Relaxed structures: amorphous Hf59La41 oxynitride with 21% N

A learned potential made each cell by melting and quenching, and DFT then relaxed it at 0 K.

A cell of the glass, with its volume free (Hf23La15N13O49), relaxed in r2SCAN+rVV10:
100
Lattice="11.427 0 0 0 11.427 0 0 0 11.427" pbc="T T T"
Hf 0.257 1.818 0.035
N 3.05 5.465 0.008
O 4.522 8.55 0.11
Hf 9.811 9.141 0.13
La 7.47 2.263 0.347
Hf 6.26 7.51 0.264
O 0.31 9.594 0.524
La 9.972 5.48 0.709
O 8.468 7.518 0.748
O 9.711 2.024 0.795
O 6.014 0.373 1.006
Hf 1.559 4.697 1.242
Hf 4.646 4.943 1.281
O 3.085 11.293 1.367
O 0.745 6.521 1.534
N 9.007 10.376 1.633
N 0.446 0.908 1.843
O 5.917 3.404 1.84
O 6.495 8.915 1.817
O 2.499 8.683 1.953
Hf 1.36 10.528 2.032
N 5.369 6.622 2.131
N 3.055 3.686 2.246
La 4.358 1.569 2.253
Hf 9.838 0.682 2.411
Hf 7.073 10.785 2.359
Hf 4.424 8.485 2.498
O 7.884 1.385 2.639
O 11.395 4.118 2.602
O 8.845 5.097 2.782
La 7.877 7.396 3.152
O 4.98 10.303 3.292
O 0.254 9.656 3.577
La 1.278 2.389 3.728
La 7.222 3.701 3.772
La 1.324 7.612 3.808
O 2.227 11.384 3.947
Hf 10.463 4.903 4.244
O 3.715 7.897 4.311
O 7.709 10.599 4.325
N 10.622 0.569 4.368
O 9.784 6.983 4.604
O 6.944 6.092 4.685
N 4.997 1.245 4.77
O 0.822 5.681 4.785
Hf 4.034 10.896 4.986
N 11.182 3.284 5.316
Hf 0.767 10.758 5.285
O 8.093 2.071 5.41
Hf 6.82 0.417 5.666
O 5.889 3.885 5.709
O 8.824 4.539 5.656
La 9.43 9.539 5.707
O 2.471 2.489 5.77
Hf 10.069 1.756 5.913
O 7.477 8.276 5.94
La 5.019 6.248 5.963
O 0.895 8.843 6.012
Hf 8.436 6.492 6.241
O 5.48 10.436 6.261
Hf 4.335 2.662 6.389
O 2.537 10.755 6.488
La 1.415 4.593 6.714
N 10.953 0.101 7.053
O 6.269 1.799 7.143
Hf 7.487 3.547 7.051
O 3.75 4.527 7.144
O 8.109 10.988 7.159
O 9.618 7.792 7.404
O 4.222 8.033 7.39
N 7.128 5.633 7.521
Hf 2.366 8.747 7.575
O 9.253 2.523 7.829
O 10.779 5.138 7.939
La 6.368 9.075 7.994
O 3.9 1.817 8.193
La 1.568 0.755 8.29
O 1.063 3.107 8.443
N 1.392 7.215 8.513
Hf 9.329 0.276 8.726
Hf 10.866 6.964 8.706
O 6.612 3.5 9.011
Hf 5.838 1.471 9.093
Hf 10.533 3.544 9.168
O 2.371 9.879 9.217
O 5.58 10.91 9.189
Hf 7.228 5.391 9.551
O 7.773 1.081 9.735
O 10.762 1.4 9.694
O 6.895 7.485 9.774
O 9.45 10.061 9.847
La 3.039 3.501 9.857
N 9.049 4.68 10.123
O 2.038 1.333 10.538
O 4.863 2.104 10.728
O 10.752 7.397 10.652
La 3.937 10.842 10.792
N 0.432 3.832 11.1
La 1.916 7.695 11.107
O 6.045 5.437 11.216

A cell of the glass, with its volume free (Hf22La17N13O50), relaxed in r2SCAN+rVV10:
102
Lattice="11.5501 0 0 0 11.5501 0 0 0 11.5501" pbc="T T T"
O 9.43 1.182 0.157
N 0.409 5.711 0.226
O 1.102 3.171 0.449
N 3.377 5.954 0.401
Hf 1.704 7.55 0.407
La 8.43 3.391 0.598
O 6.642 9.523 0.641
O 6.925 1.575 0.833
O 0.627 0.368 0.943
Hf 4.864 4.625 0.919
O 1.599 9.583 1.155
La 4.325 10.044 1.275
La 8.455 10.994 1.255
La 2.587 1.703 1.634
O 4.671 0.695 1.707
O 10.249 9.42 1.724
Hf 0.374 4.528 2.069
N 10.216 3.612 2.247
O 4.512 3.256 2.331
O 5.499 5.898 2.367
O 2.174 7.384 2.404
Hf 0.298 10.456 2.47
Hf 6.151 1.717 2.785
O 7.435 3.467 2.993
Hf 4.077 7.123 3.112
O 1.473 3.166 3.189
La 9.892 7.746 3.335
N 7.14 11.505 3.305
O 1.909 0.018 3.378
O 0.056 6.055 3.385
O 4.005 9.27 3.435
O 10.419 0.047 3.469
Hf 9.256 3.941 3.997
O 0.553 9.106 3.989
O 8.615 5.964 4.071
N 3.219 5.972 4.483
O 5.367 2.134 4.619
La 3.392 3.586 4.551
La 6.462 5.215 4.607
O 5.579 7.465 4.583
Hf 8.677 0.112 4.732
Hf 1.341 6.999 4.698
La 0.119 1.627 4.772
O 9.132 9.46 4.776
La 6.02 9.776 4.792
Hf 2.554 10.283 4.919
N 9.104 2.101 4.997
O 10.879 4.055 5.413
O 11.023 7.624 5.736
O 2.407 8.412 5.787
O 4.206 10.991 5.806
Hf 10.91 9.798 5.931
N 1.05 11.102 6.023
O 8.167 4.422 6.053
O 7.203 11.21 6.158
O 9.927 11.492 6.375
N 2.107 2.959 6.483
O 4.75 4.132 6.451
O 1.391 5.946 6.584
La 4.431 6.719 6.643
La 5.835 1.362 6.683
Hf 9.232 2.98 6.906
La 9.166 6.6 6.855
O 6.766 6.473 7.009
Hf 0.543 4.162 7.066
O 11.098 2.164 7.348
La 1.57 0.882 7.888
O 7.92 1.991 8.034
Hf 3.551 3.676 7.993
O 10.119 4.615 8.02
N 10.609 9.453 7.968
La 1.308 7.973 8.073
N 3.97 8.207 8.362
O 4.25 1.883 8.517
La 9.527 0.173 8.636
O 10.798 6.858 8.901
O 2.02 10.304 8.868
O 1.597 3.993 8.963
N 4.416 5.252 8.98
O 8.207 7.797 9.135
La 6.922 5.536 9.28
Hf 3.894 9.898 9.376
Hf 10.065 8.602 9.637
O 5.825 10.576 9.614
N 0.116 0.465 9.821
O 1.969 6.605 9.893
Hf 10.573 5.251 10.143
Hf 4.031 6.962 10.059
Hf 6.952 9.037 10.294
O 10.309 3.309 10.412
O 8.756 10.064 10.383
O 5.997 7.244 10.554
O 0.343 8.774 10.616
La 5.215 1.571 10.79
Hf 2.116 4.642 10.851
O 8.828 5.543 10.864
Hf 1.331 10.607 10.865
O 3.201 0.035 11
N 3.346 8.816 10.994
O 6.289 4.041 11.179
Hf 11.234 1.765 11.282
O 3.629 3.224 11.327

A cell of the glass, with its volume free (Hf23La15N13O49), relaxed in r2SCAN+rVV10:
100
Lattice="11.3569 0 0 0 11.3569 0 0 0 11.3569" pbc="T T T"
N 9.671 5.613 0.086
O 10.17 2.75 0.356
O 2.995 3.095 0.387
La 4.984 7.074 0.381
O 11.112 11.036 0.449
Hf 4.942 3.568 0.614
Hf 9.462 10.009 0.637
Hf 11.289 6.751 1.047
O 6.991 3.842 1.148
O 3.108 0.071 1.267
O 5.33 9.12 1.428
O 4.136 5.224 1.475
Hf 8.31 5.372 1.549
O 6.903 6.858 1.687
O 0.858 1.953 2.028
N 8.273 1.338 2.191
N 0.002 8.41 2.248
Hf 10.168 2.273 2.318
N 8.661 9.627 2.516
La 1.187 10.617 2.5
O 5.118 2.521 2.551
La 2.274 3.803 2.705
N 0.772 5.723 2.661
Hf 6.822 8.718 2.66
N 9.007 3.911 2.96
Hf 7.116 2.854 3.119
N 9.178 6.551 3.114
O 2.715 8.911 3.277
La 4.285 0.592 3.407
O 10.383 0.437 3.617
O 6.301 10.537 3.575
Hf 9.842 8.385 3.681
Hf 1.396 7.449 3.785
Hf 8.251 11.339 3.839
Hf 10.575 5.018 4.005
O 1.998 0.594 4.323
O 6.413 4.447 4.344
N 0.071 3.202 4.413
N 6.617 7.828 4.515
Hf 7.622 5.967 4.643
O 7.199 1.57 4.775
O 0.221 8.81 4.804
La 4.367 8.881 4.921
O 2.791 3.803 4.96
Hf 0.171 1.204 5.143
O 3.008 6.924 5.074
N 0.418 6.021 5.549
O 9.189 5.037 5.609
O 9.403 7.609 5.616
O 4.555 11.266 5.642
N 8.531 10.087 5.675
La 4.529 4.674 6.116
Hf 1.13 3.973 6.202
O 9.819 1.405 6.382
Hf 7.547 8.287 6.436
O 0.439 10.936 6.45
O 7.097 6.249 6.603
Hf 10.434 9.504 6.612
La 6.558 0.127 6.813
O 1.13 2.062 6.828
Hf 1.928 7.108 6.825
O 3.051 8.991 6.868
La 8.514 3.2 7.019
Hf 10.204 6.242 7.08
La 2.87 0.412 7.212
O 5.918 9.17 7.235
O 2.3 5.185 7.378
O 0.182 7.97 7.402
O 10.803 4.263 7.532
O 3.826 2.683 7.598
O 6.22 3.834 7.574
N 4.724 6.45 7.972
O 8.859 7.866 8.014
Hf 4.324 8.338 8.335
La 10.945 0.951 8.386
O 7.108 1.608 8.468
O 10.353 10.133 8.533
O 4.724 0.354 8.734
Hf 6.361 5.527 8.742
O 8.515 5.18 8.778
O 2.396 7.49 8.802
Hf 5.295 2.45 8.902
O 10.793 6.265 9.13
O 9.448 2.595 9.197
O 1.622 11.241 9.347
La 0.781 8.964 9.662
Hf 10.39 4.263 9.815
La 2.618 5.216 9.751
O 0.897 3.616 9.88
Hf 8.951 7 9.866
N 5.161 4.396 10.056
O 6.951 6.93 10.165
O 4.339 8.834 10.229
O 5.579 1.81 10.949
La 8.019 1.789 10.986
O 10.012 8.348 11.008
O 7.982 10.832 11.05
La 4.844 10.874 11.111
La 1.382 1.601 11.209
O 1.466 6.855 11.232

A cell of the glass, with its volume free (Hf22La15N13O47), relaxed in r2SCAN+rVV10:
97
Lattice="11.2004 0 0 0 11.2004 0 0 0 11.2004" pbc="T T T"
O 7.778 4.041 0.138
O 3.737 6.763 0.122
Hf 0.373 5.995 0.38
La 5.469 8.45 0.424
O 5.319 10.831 0.404
O 0.102 0.903 0.554
La 7.173 1.706 0.581
La 4.845 4.741 0.637
Hf 8.306 5.908 0.644
Hf 1.618 2.299 0.689
O 8.537 10.801 0.874
O 2.943 0.784 1.092
La 1.343 9.855 1.304
O 1.574 5.093 1.797
O 0.405 7.602 1.781
O 8.519 7.779 1.937
N 10.045 5.235 2.01
O 9.041 2.28 2.091
O 5.624 2.167 2.353
O 6.832 4.905 2.415
O 5.104 7.38 2.395
Hf 8.633 9.784 2.637
O 10.718 10.499 2.631
N 1.121 2.382 2.72
O 4.028 4.725 2.832
La 2.874 6.862 2.864
O 6.671 9.78 2.872
La 4.775 11.163 2.857
Hf 10.527 1.257 3.049
Hf 8.616 4.049 2.975
O 2.926 9.477 3.137
Hf 10.052 7.034 3.206
Hf 0.539 4.39 3.365
Hf 5.486 3.718 3.694
O 8.781 0.299 3.932
La 6.571 7.357 4.069
O 0.402 6.256 4.228
O 10.085 3.437 4.273
O 8.639 5.891 4.272
O 9.425 8.688 4.264
O 7.394 3.08 4.423
Hf 2.045 1.972 4.568
O 4.059 2.653 4.801
O 5.739 5.354 5.038
O 5.838 0.541 5.141
N 0.145 1.131 5.085
O 2.83 6.856 5.24
Hf 7.704 1.234 5.265
N 1.436 3.782 5.25
O 5.241 8.818 5.566
La 3.062 9.166 5.699
N 2.851 0.513 5.907
La 10.358 10.22 5.965
Hf 10.805 2.883 6.216
La 3.676 4.796 6.197
La 7.829 4.742 6.289
Hf 4.647 1.387 6.539
O 8.148 10.72 6.512
La 0.651 6.333 6.634
O 5.76 3.234 6.676
N 8.89 2.15 6.769
O 10.151 4.714 7.078
N 7.417 7.273 7.522
La 6.268 9.341 7.464
O 10.896 8.227 7.609
Hf 1.938 0.916 7.817
O 3.562 2.741 7.843
O 0.763 2.646 7.925
O 2.491 8.189 7.872
O 6.273 1.091 7.965
N 0.522 10.765 7.979
N 2.165 5.37 8.13
Hf 8.199 0.824 8.209
O 3.895 0.093 8.305
O 7.29 4.426 8.614
Hf 5.603 3.279 8.7
Hf 6.325 6.331 8.95
O 4.973 7.902 9.022
Hf 1.14 9.158 9.048
N 4.623 5.037 9.142
Hf 2.244 3.678 9.215
La 9.214 7.93 9.182
O 8.556 10.218 9.158
Hf 3.188 6.8 9.309
La 9.662 3.819 9.463
O 2.172 1.531 9.853
N 8.89 1.624 9.934
O 1.323 7.203 10.188
O 5.249 2.127 10.327
Hf 3.867 0.412 10.402
O 2.617 9.892 10.387
N 9.802 6.042 10.511
O 10.904 9.412 10.525
O 0.589 3.933 10.61
N 7.058 7.001 10.678
Hf 9.848 11.156 10.663
O 3.034 3.591 11.124

A cell of the glass, with its volume free (Hf22La15N13O47), relaxed in r2SCAN+rVV10:
97
Lattice="11.1723 0 0 0 11.1723 0 0 0 11.1723" pbc="T T T"
Hf 7.82 10.638 0.22
O 0.294 8.279 0.409
N 8.776 6.525 0.595
La 7.157 3.214 0.738
N 5.91 10.398 0.684
O 3.065 10.032 0.851
Hf 4.678 8.731 1.021
O 9.374 3.303 1.141
O 5.02 2.207 1.234
N 5.976 7.125 1.194
O 9.301 9.632 1.234
Hf 10.181 5.134 1.261
Hf 4.678 5.46 1.255
N 3.254 6.978 1.301
Hf 2.976 2.681 1.351
O 7.862 1.055 1.527
La 10.273 1.304 1.93
O 0.681 10.622 1.888
O 1.039 2.755 1.993
O 6.276 4.801 2.418
Hf 7.561 6.616 2.436
Hf 10.966 8.731 2.397
N 0.344 6.209 2.511
O 3.419 4.362 2.648
La 5.686 0.432 2.781
Hf 2.485 10.422 2.842
O 3.184 1.189 2.863
Hf 2.284 6.576 3.01
O 8.945 5.152 3.121
O 4.397 9.547 3.075
O 9.412 7.708 3.377
N 1.695 8.546 3.429
O 6.928 8.242 3.574
O 10.366 10.009 4.115
La 1.616 2.526 4.228
Hf 10.391 5.978 4.3
O 7.475 11.097 4.34
Hf 8.464 9.32 4.362
La 5.018 4.109 4.535
O 10.582 1.674 4.566
O 3.504 6.237 4.622
O 5.402 1.714 4.885
O 0.386 4.439 4.925
O 6.296 5.951 5.099
La 5.147 8.025 5.147
N 1.844 10.993 5.102
Hf 1.519 8.839 5.498
N 0.38 7.118 5.646
Hf 7.182 1.353 5.793
O 3.111 3.364 5.784
Hf 11.061 0.132 5.868
N 7.635 3.275 6.247
O 9.18 5.863 6.231
La 10.054 3.224 6.339
N 8.419 8.743 6.252
La 2.08 5.511 6.546
O 3 8.053 6.579
La 3.718 1.039 6.751
Hf 7.205 5.629 6.813
O 0.062 9.487 6.808
O 8.849 0.511 6.885
O 5.058 9.747 6.921
Hf 10.076 7.785 6.957
O 6.186 1.151 7.51
N 0.246 1.336 7.542
O 6.373 7.251 7.646
O 5.675 4.353 7.678
O 0.234 4.504 7.87
La 7.185 9.836 7.907
Hf 7.22 2.919 8.331
Hf 3.693 8.876 8.377
O 3.431 2.484 8.63
O 3.106 5.577 8.674
O 3.262 10.777 8.733
O 9.236 2.844 8.77
O 7.874 4.953 8.805
Hf 9.843 0.763 8.858
N 9.986 7.115 8.893
Hf 9.956 5.09 9.111
Hf 4.377 4.138 9.237
O 1.977 8.429 9.252
La 1.185 2.825 9.55
O 10.169 10.013 9.524
O 7.858 0.571 9.676
O 5.935 2.672 9.842
La 6.745 6.866 10.035
O 4.78 8.461 10.014
O 7.807 8.963 10.105
La 4.666 0.721 10.326
O 10.905 1.22 10.534
La 1.822 6.522 10.55
La 1.296 10.39 10.533
Hf 9.704 8.257 10.569
N 0.026 4.857 10.66
O 5.578 4.992 10.702
O 2.547 1.423 11.026
O 3.171 4.199 11.082

A cell of the glass, with its volume free (Hf21La16N12O48), relaxed in r2SCAN+rVV10:
97
Lattice="11.2207 0 0 0 11.2207 0 0 0 11.2207" pbc="T T T"
O 5.877 8.971 0.022
O 9.387 0.141 0.156
O 3.464 4.153 0.164
O 3.876 7.303 0.361
La 8.138 9.379 0.394
Hf 2.335 2.477 0.662
La 7.711 4.834 0.775
O 9.418 3.139 1.081
O 1.446 0.75 1.324
O 6.995 7.084 1.26
O 0.85 3.705 1.406
Hf 10.263 7.009 1.352
O 4.283 10.372 1.394
O 6.063 2.907 1.481
La 8.128 1.441 1.614
La 2.675 5.649 1.785
Hf 5.021 8.284 1.812
Hf 2.29 10.097 1.81
N 9.243 8.483 2.343
N 0.651 6.665 2.411
O 9.018 5.827 2.645
O 6.51 9.263 2.806
N 3.165 8.495 3.036
N 3.024 3.18 3.061
O 0.63 9.734 3.097
La 4.792 1.732 3.159
Hf 7.697 7.304 3.211
O 5.515 6.885 3.354
N 8.489 11.117 3.542
La 0.844 1.26 3.63
O 2.876 0.044 3.662
O 9.939 2.423 3.789
La 10.794 4.622 3.79
Hf 1.339 7.88 3.9
Hf 9.91 9.614 3.905
O 1.708 5.677 4.539
O 7.057 2.144 4.62
Hf 6.904 10.211 4.557
O 5.234 0.123 4.857
O 8.271 8.696 4.874
Hf 3.686 9.788 4.867
Hf 2.816 3.832 4.978
O 7.427 6.188 5.017
Hf 8.931 1.325 5.106
O 10.636 0.02 5.286
O 1.126 2.822 5.28
O 10.971 8.327 5.256
Hf 5.537 6.819 5.406
O 4.046 5.489 5.664
O 2.356 8.366 5.678
N 5.416 8.85 5.727
N 4.258 2.686 5.986
O 10.518 4.965 6.082
Hf 6.019 1.726 6.343
O 7.609 11.199 6.3
O 3.231 10.624 6.674
La 1.413 6.283 6.802
O 9.035 2.407 6.854
La 8.278 4.946 6.856
La 0.811 9.943 6.947
O 6.466 3.434 7.329
O 6.032 6.104 7.337
La 8.611 8.883 7.296
O 2.393 4.13 7.382
Hf 4.696 4.492 7.379
La 0.032 2.896 7.534
Hf 5.087 9.919 7.656
O 1.017 0.681 8.08
La 3.162 1.493 8.128
N 5.475 0.625 8.184
O 9.186 6.769 8.219
O 6.746 9.042 8.518
O 9.91 10.308 8.455
O 0.965 7.943 8.586
O 3.544 6.14 8.676
O 0.361 4.984 8.829
O 4.2 3.45 9.042
La 8.116 1.115 9.05
N 4.001 9.316 9.275
O 10.052 2.372 9.564
Hf 2.395 4.638 9.575
Hf 10.653 6.713 9.556
La 5.604 7.137 9.68
N 1.47 2.76 10.098
Hf 2.475 8.076 10.133
O 7.269 2.8 10.269
La 0.138 11.199 10.304
O 5.922 5.057 10.553
Hf 5.383 3.109 10.735
O 1.565 6.214 10.715
Hf 4.945 10.714 10.718
O 10.145 8.201 10.86
O 6.753 0.205 11.036
O 4.027 1.421 11.02
Hf 10.774 3.676 10.966
N 9.857 5.527 11.051
N 1.661 9.491 11.219
